Relaxed crystal structures

Ba4O3(OH)2 (P-3m1), relaxed in r2SCAN+rVV10:
{"group": "P-3m1", "cell": {"a": 3.968, "c": 14.539}, "sites": [["Ba", "2c", 0, 0, 0.3245], ["Ba", "2d", "1/3", "2/3", 0.1079], ["O", "1a", 0, 0, 0], ["O", "2d", "1/3", "2/3", 0.4163], ["O", "2d", "1/3", "2/3", 0.7842], ["H", "2d", "1/3", "2/3", 0.4826]]}

Ba2LuVO6 (Fm-3m), relaxed in r2SCAN+rVV10:
{"group": "Fm-3m", "cell": {"a": 8.156}, "sites": [["Ba", "8c", 0.25, 0.25, 0.25], ["Lu", "4b", 0.5, 0.5, 0.5], ["V", "4a", 0, 0, 0], ["O", "24e", 0.2318, 0, 0]]}

Ba2ScVO6 (Fm-3m), relaxed in r2SCAN+rVV10:
{"group": "Fm-3m", "cell": {"a": 8.022}, "sites": [["Ba", "8c", 0.25, 0.25, 0.25], ["Sc", "4b", 0.5, 0.5, 0.5], ["V", "4a", 0, 0, 0], ["O", "24e", 0.2363, 0, 0]]}

Ba2ScHO3 (I4mm), relaxed in r2SCAN+rVV10:
{"group": "I4mm", "cell": {"a": 4.139, "c": 13.505}, "sites": [["Sc", "2a", 0, 0, 0.018], ["O", "4b", 0, 0.5, -0.0007], ["O", "2a", 0, 0, 0.1676], ["H", "2a", 0, 0, 0.843], ["Ba", "2a", 0, 0, 0.3689], ["Ba", "2a", 0, 0, 0.6428]]}

Ba3(BO3)P (R3m), relaxed in r2SCAN+rVV10:
{"group": "R3m", "cell": {"a": 5.423, "c": 20.943}, "sites": [["Ba", "3a", 0, 0, 0.1026], ["Ba", "3a", 0, 0, 0.9037], ["Ba", "3a", 0, 0, 0.3419], ["P", "3a", 0, 0, 0.4972], ["B", "3a", 0, 0, 0.668], ["O", "9b", 0.1475, -0.1475, 0.6694]]}

Ba2ScVO6 (Fm-3m), relaxed in r2SCAN:
{"group": "Fm-3m", "cell": {"a": 8.047}, "sites": [["Ba", "8c", 0.25, 0.25, 0.25], ["Sc", "4b", 0.5, 0.5, 0.5], ["V", "4a", 0, 0, 0], ["O", "24e", 0.2362, 0, 0]]}

Ba2ScVO6 (R-3m), relaxed in r2SCAN+rVV10:
{"group": "R-3m", "cell": {"a": 5.739, "c": 28.703}, "sites": [["Ba", "6c", 0, 0, 0.1277], ["Ba", "6c", 0, 0, 0.284], ["Sc", "3a", 0, 0, 0], ["Sc", "3b", 0, 0, 0.5], ["V", "6c", 0, 0, 0.407], ["O", "18h", 0.1518, -0.1518, 0.4515], ["O", "18h", -0.1582, 0.1582, 0.3747]]}

Ba2ScVO6 (Cmc21), relaxed in r2SCAN+rVV10:
{"group": "Cmc2_1", "cell": {"a": 10.211, "b": 11.138, "c": 5.822}, "sites": [["Ba", "8b", 0.2942, 0.1131, 0.75], ["Sc", "4a", 0, 0.0543, 0.3084], ["V", "4a", 0, 0.325, 0.6791], ["O", "8b", 0.1296, 0.017, 0.0403], ["O", "4a", 0, 0.2314, 0.4352], ["O", "4a", 0, 0.466, 0.5646], ["O", "8b", 0.1411, 0.3062, 0.8283]]}
